Relaxed point defects in HfTi2Mo3C6 (P6322)

Each is one defect in a periodic cell, named by the atoms that it adds and removes. Nearby atoms may have rearranged, and its site needn't be the most stable one. Unless it was free, the lattice is the bulk crystal's, which may come from another functional.

Cu in place of one Hf atom (C48CuHf7Mo24Ti16), relaxed in r2SCAN:
96
Lattice="0 0 10.3774 10.5741 0 0 -5.2871 9.1575 0" pbc="T T T"
Mo 7.055 0.007 0
Mo -0.88 1.537 0.011
Mo 4.397 1.528 0
Mo 1.753 3.048 0.011
Mo -0.873 4.573 0.011
Mo 4.404 4.582 0
Mo 7.048 6.102 0
Mo -0.878 7.623 0
Mo 4.409 7.631 0
C 3.544 0.035 1.284
C 8.842 0.052 1.296
C 0.883 1.522 1.286
C 6.189 1.492 1.284
C 3.464 3.053 1.296
C 8.807 3.053 1.286
C 0.884 4.583 1.286
C 6.189 4.613 1.283
C -1.733 6.052 1.296
C 3.544 6.07 1.283
C 0.841 7.631 1.284
C 6.128 7.633 1.283
Ti 5.287 0 2.594
Ti 0 0.088 2.594
Ti 2.567 1.571 2.594
Ti 8.007 1.571 2.594
Cu 0 3.052 2.594
Hf 5.287 3.053 2.594
Ti -2.568 4.535 2.594
Ti 2.568 4.535 2.594
Ti 0 6.016 2.594
Ti 5.287 6.105 2.594
Hf -2.644 7.631 2.594
Hf 2.644 7.631 2.594
C 7.03 0.035 3.905
C 1.732 0.052 3.893
C 4.385 1.492 3.905
C 9.691 1.522 3.902
C 1.767 3.053 3.902
C 7.11 3.053 3.893
C -0.884 4.583 3.902
C 4.385 4.613 3.905
C 1.733 6.052 3.893
C 7.031 6.07 3.905
C -0.841 7.631 3.905
C 4.446 7.633 3.905
Mo 3.519 0.007 5.189
Mo 0.88 1.537 5.178
Mo 6.177 1.528 5.189
Mo -1.753 3.048 5.178
Mo 3.537 3.049 5.195
Mo 0.873 4.573 5.178
Mo 6.17 4.582 5.189
Mo -1.765 6.117 5.195
Mo 3.527 6.102 5.189
Mo 0.878 7.623 5.189
Mo 6.165 7.631 5.189
Mo 3.515 9.149 5.195
C -0.84 1.524 6.473
C 4.452 1.527 6.477
C 1.744 3.089 6.473
C 7.038 3.089 6.474
C -0.903 4.544 6.473
C 4.389 4.54 6.478
C -3.483 6.109 6.478
C 1.8 6.097 6.474
C -0.905 7.67 6.477
C 4.381 7.665 6.478
C -3.551 9.129 6.474
C 1.74 9.117 6.477
Ti 0 0.002 7.783
Ti 5.287 0 7.783
Hf 2.642 1.527 7.783
Hf 7.932 1.527 7.783
Ti 0 3.052 7.783
Ti 5.287 3.053 7.783
Ti -2.642 4.578 7.783
Ti 2.642 4.578 7.783
Hf 0 6.103 7.783
Hf 5.287 6.105 7.783
Ti -2.644 7.631 7.783
Ti 2.644 7.631 7.783
C 0.84 1.524 9.093
C 6.123 1.527 9.089
C -1.744 3.089 9.093
C 3.537 3.089 9.092
C 0.903 4.544 9.093
C 6.185 4.54 9.088
C -1.8 6.097 9.092
C 3.483 6.109 9.088
C -4.381 7.665 9.088
C 0.905 7.67 9.089
C -1.74 9.117 9.089
C 3.551 9.129 9.092
Mo 7.038 3.049 10.371
Mo 1.765 6.117 10.371
Mo -3.515 9.149 10.371

Cu in place of one Ti atom (C48CuHf8Mo24Ti15), relaxed in r2SCAN:
96
Lattice="0 0 10.3774 10.5741 0 0 -5.2871 9.1575 0" pbc="T T T"
Mo -0.884 1.53 0.005
Mo 1.76 3.048 0.005
Mo 7.026 3.049 0.013
Mo -0.877 4.579 0.005
Mo 4.405 4.58 0.003
Mo 1.771 6.127 0.013
Mo 7.049 6.104 0.003
Mo 4.407 7.631 0.003
Mo -3.51 9.139 0.013
C 3.551 0.032 1.289
C 8.835 0.041 1.289
C 0.905 1.484 1.292
C 6.183 1.487 1.289
C 3.478 3.052 1.289
C 8.763 3.053 1.292
C 0.906 4.621 1.292
C 6.184 4.616 1.291
C -1.739 6.065 1.289
C 3.549 6.073 1.291
C 0.84 7.638 1.289
C 6.128 7.626 1.291
Ti 0 0.001 2.594
Ti 5.287 0 2.594
Ti 2.642 1.527 2.594
Ti 7.932 1.527 2.594
Hf 0 3.052 2.594
Hf 5.287 3.052 2.594
Ti -2.643 4.578 2.594
Ti 2.643 4.578 2.594
Ti 0 6.104 2.594
Ti 5.287 6.105 2.594
Hf -2.643 7.631 2.594
Hf 2.643 7.631 2.594
C 1.74 0.041 3.9
C 7.023 0.032 3.9
C 4.391 1.487 3.9
C 9.669 1.484 3.897
C 1.811 3.053 3.897
C 7.096 3.052 3.9
C -0.906 4.621 3.897
C 4.39 4.616 3.897
C 1.739 6.065 3.9
C 7.025 6.073 3.897
C -0.84 7.638 3.9
C 4.446 7.626 3.897
Mo 3.52 0.003 5.19
Mo 0.884 1.53 5.184
Mo 6.173 1.529 5.19
Mo -1.76 3.048 5.184
Mo 3.548 3.049 5.175
Mo 0.877 4.579 5.184
Mo 6.169 4.58 5.186
Mo -1.771 6.127 5.175
Mo 3.526 6.104 5.186
Mo 0.881 7.625 5.19
Mo 6.167 7.631 5.186
Mo 3.51 9.139 5.175
C -0.841 1.509 6.44
C 1.758 3.096 6.44
C -0.916 4.553 6.44
C 4.444 1.527 6.478
C 7.042 3.09 6.48
C 4.391 4.541 6.471
C -3.484 6.111 6.471
C 1.799 6.093 6.48
C -0.901 7.664 6.478
C 4.38 7.663 6.471
C -3.554 9.132 6.48
C 1.744 9.124 6.478
Ti 5.287 0 7.783
Ti 0 0.057 7.783
Hf 2.598 1.552 7.783
Hf 7.976 1.552 7.783
Cu 0 3.052 7.783
Ti 5.287 3.054 7.783
Ti -2.594 4.55 7.783
Ti 2.594 4.55 7.783
Hf 0 6.053 7.783
Hf 5.287 6.105 7.783
Ti -2.645 7.631 7.783
Ti 2.645 7.631 7.783
C 0.841 1.509 9.126
C 6.13 1.527 9.088
C -1.758 3.096 9.126
C 3.533 3.09 9.086
C 6.183 4.541 9.095
C 0.916 4.553 9.126
C -1.799 6.093 9.086
C 3.484 6.111 9.095
C -4.38 7.663 9.095
C 0.901 7.664 9.088
C -1.744 9.124 9.088
C 3.554 9.132 9.086
Mo 7.054 0.003 10.376
Mo 4.401 1.529 10.376
Mo -0.881 7.625 10.376

Cu in place of one Mo atom (C48CuHf8Mo23Ti16), relaxed in r2SCAN:
96
Lattice="0 0 10.3774 10.5741 0 0 -5.2871 9.1575 0" pbc="T T T"
Cu 1.482 0.001 0.001
Mo 7.067 0.001 0.001
Mo 9.672 1.558 0.003
Mo 7.051 3.053 0.001
Mo -0.875 4.585 0
Mo 4.412 4.576 0.002
Mo 1.764 6.108 0.001
Mo 7.051 6.095 0.005
Mo -0.862 7.636 0.003
Mo 4.385 7.602 -0.001
C 3.63 0.042 1.319
C 8.84 0.037 1.284
C 0.875 1.526 1.286
C 6.212 1.493 1.298
C 3.486 3.047 1.282
C 8.772 3.065 1.297
C 0.902 4.621 1.296
C 6.191 4.61 1.295
C -1.74 6.078 1.283
C 3.543 6.057 1.301
C 0.856 7.633 1.294
C 6.09 7.576 1.311
Ti 0.016 0.004 2.549
Ti 2.654 1.51 2.543
Ti 5.306 0.005 2.614
Ti 7.939 1.529 2.616
Hf 5.291 3.049 2.6
Hf -0.002 3.067 2.613
Ti -2.645 4.592 2.601
Ti 2.643 4.571 2.61
Ti 0.003 6.116 2.601
Ti 5.282 6.099 2.62
Hf 2.653 7.632 2.604
Hf -2.642 7.652 2.56
C 1.747 0.04 3.888
C 7.055 0.038 3.915
C 4.39 1.489 3.904
C 9.685 1.495 3.903
C 1.807 3.047 3.902
C 7.096 3.055 3.901
C -0.9 4.626 3.908
C 4.384 4.603 3.912
C 1.746 6.07 3.901
C 7.033 6.08 3.899
C -0.839 7.638 3.9
C 4.458 7.631 3.904
Mo 3.524 0.001 5.19
Mo 8.832 0.001 5.19
Mo 0.891 1.529 5.188
Mo 6.178 1.534 5.192
Mo 3.524 3.037 5.192
Mo -1.757 3.052 5.19
Mo 0.882 4.582 5.191
Mo 6.169 4.578 5.188
Mo -1.763 6.123 5.187
Mo 3.53 6.108 5.19
Mo -4.396 7.631 5.191
Mo 0.891 7.627 5.188
C -0.829 1.53 6.475
C 4.448 1.522 6.479
C 1.746 3.08 6.48
C 7.033 3.091 6.478
C 4.388 4.535 6.471
C -0.903 4.558 6.467
C -3.48 6.113 6.477
C 1.809 6.105 6.478
C -0.897 7.671 6.475
C 4.398 7.665 6.476
C -3.54 9.121 6.491
C 1.768 9.122 6.464
Hf 2.645 1.509 7.819
Hf 7.94 1.529 7.775
Ti 5.29 3.044 7.779
Ti -0.006 3.061 7.759
Ti -2.644 4.589 7.769
Ti 2.642 4.569 7.778
Hf 0.004 6.111 7.779
Hf 5.286 6.093 7.766
Ti 2.652 7.631 7.763
Ti -2.633 7.65 7.837
Ti -5.271 9.156 7.83
Ti 0.019 9.156 7.765
C 6.143 1.528 9.085
C 0.802 1.584 9.068
C -1.744 3.104 9.078
C 3.547 3.082 9.096
C 6.189 4.539 9.083
C 0.904 4.551 9.084
C -1.801 6.113 9.098
C 3.485 6.096 9.082
C 6.162 7.634 9.093
C 0.925 7.668 9.081
C -1.657 9.118 9.06
C 3.553 9.124 9.095
Mo 4.425 1.524 10.376
Mo 1.764 3.065 10.374

Cu in place of one C atom (C47CuHf8Mo24Ti16), relaxed in r2SCAN:
96
Lattice="0 0 10.3774 10.5741 0 0 -5.2871 9.1575 0" pbc="T T T"
Mo 7.05 0.001 0.005
Mo 1.771 3.04 0.001
Mo -3.521 6.113 0.002
Cu 3.58 0.068 1.198
C 8.828 0.038 1.279
C 0.882 1.492 1.295
C 6.203 1.509 1.287
C 3.489 3.08 1.293
C 8.771 3.055 1.29
C 0.908 4.609 1.277
C 6.192 4.619 1.281
C -1.737 6.048 1.294
C 3.547 6.072 1.29
C 0.852 7.612 1.292
C 6.111 7.63 1.293
Ti 0.02 0.005 2.572
Ti 7.945 1.536 2.584
Hf 5.281 3.04 2.581
Hf -0.012 3.065 2.594
Ti 2.644 4.595 2.585
Ti 7.931 4.562 2.589
Ti -0.005 6.124 2.57
Ti 5.272 6.097 2.588
Hf 2.661 7.626 2.594
Ti 2.588 1.617 2.731
Hf -2.685 7.555 2.679
Ti 0.112 9.149 2.734
C 1.739 0.034 3.915
C 7.056 0.035 3.92
C 4.389 1.495 3.917
C 9.672 1.492 3.901
C 1.792 3.074 3.92
C 7.09 3.053 3.9
C -0.9 4.618 3.905
C 4.39 4.615 3.9
C 1.743 6.069 3.903
C 7.023 6.056 3.912
C -0.836 7.623 3.917
C 4.452 7.633 3.904
Mo 8.82 0.001 5.185
Mo 0.884 1.532 5.196
Mo 6.172 1.53 5.195
Mo -1.76 3.049 5.186
Mo 3.528 3.05 5.195
Mo 0.876 4.585 5.187
Mo 6.162 4.572 5.184
Mo -1.757 6.107 5.197
Mo 3.53 6.109 5.185
Mo -4.402 7.627 5.195
Mo 0.888 7.625 5.198
Mo -1.764 9.155 5.194
C -0.839 1.527 6.468
C 4.449 1.521 6.488
C 1.749 3.079 6.483
C 7.032 3.089 6.468
C -0.897 4.539 6.472
C 4.39 4.546 6.466
C -3.476 6.112 6.48
C 1.808 6.104 6.47
C -0.902 7.67 6.494
C 4.386 7.667 6.47
C -3.539 9.119 6.49
C 1.736 9.12 6.481
Hf 2.652 1.516 7.809
Hf 7.935 1.526 7.77
Ti 0.007 3.042 7.78
Ti 5.298 3.058 7.768
Ti -2.635 4.585 7.777
Ti 2.652 4.571 7.777
Hf 0.009 6.093 7.78
Hf 5.289 6.105 7.771
Ti -2.637 7.633 7.825
Ti 2.637 7.629 7.778
Ti -0.002 9.155 7.827
Ti 5.284 9.153 7.778
C 3.545 3.141 9.048
C 0.809 1.544 9.06
C 6.164 1.552 9.061
C -1.739 3.089 9.072
C 0.91 4.531 9.092
C 6.198 4.555 9.089
C -1.809 6.061 9.061
C 3.485 6.109 9.071
C -4.418 7.652 9.065
C 0.938 7.654 9.068
C 3.534 9.122 9.091
C -1.742 9.134 9.237
Mo 1.588 0.008 10.324
Mo 4.491 1.728 10.294
Mo -0.804 7.467 10.327
Mo 9.673 1.552 10.371
Mo 7.078 3.06 10.368
Mo -0.882 4.553 10.37
Mo 4.405 4.614 10.368
Mo 1.788 6.104 10.371
Mo 4.387 7.611 10.37
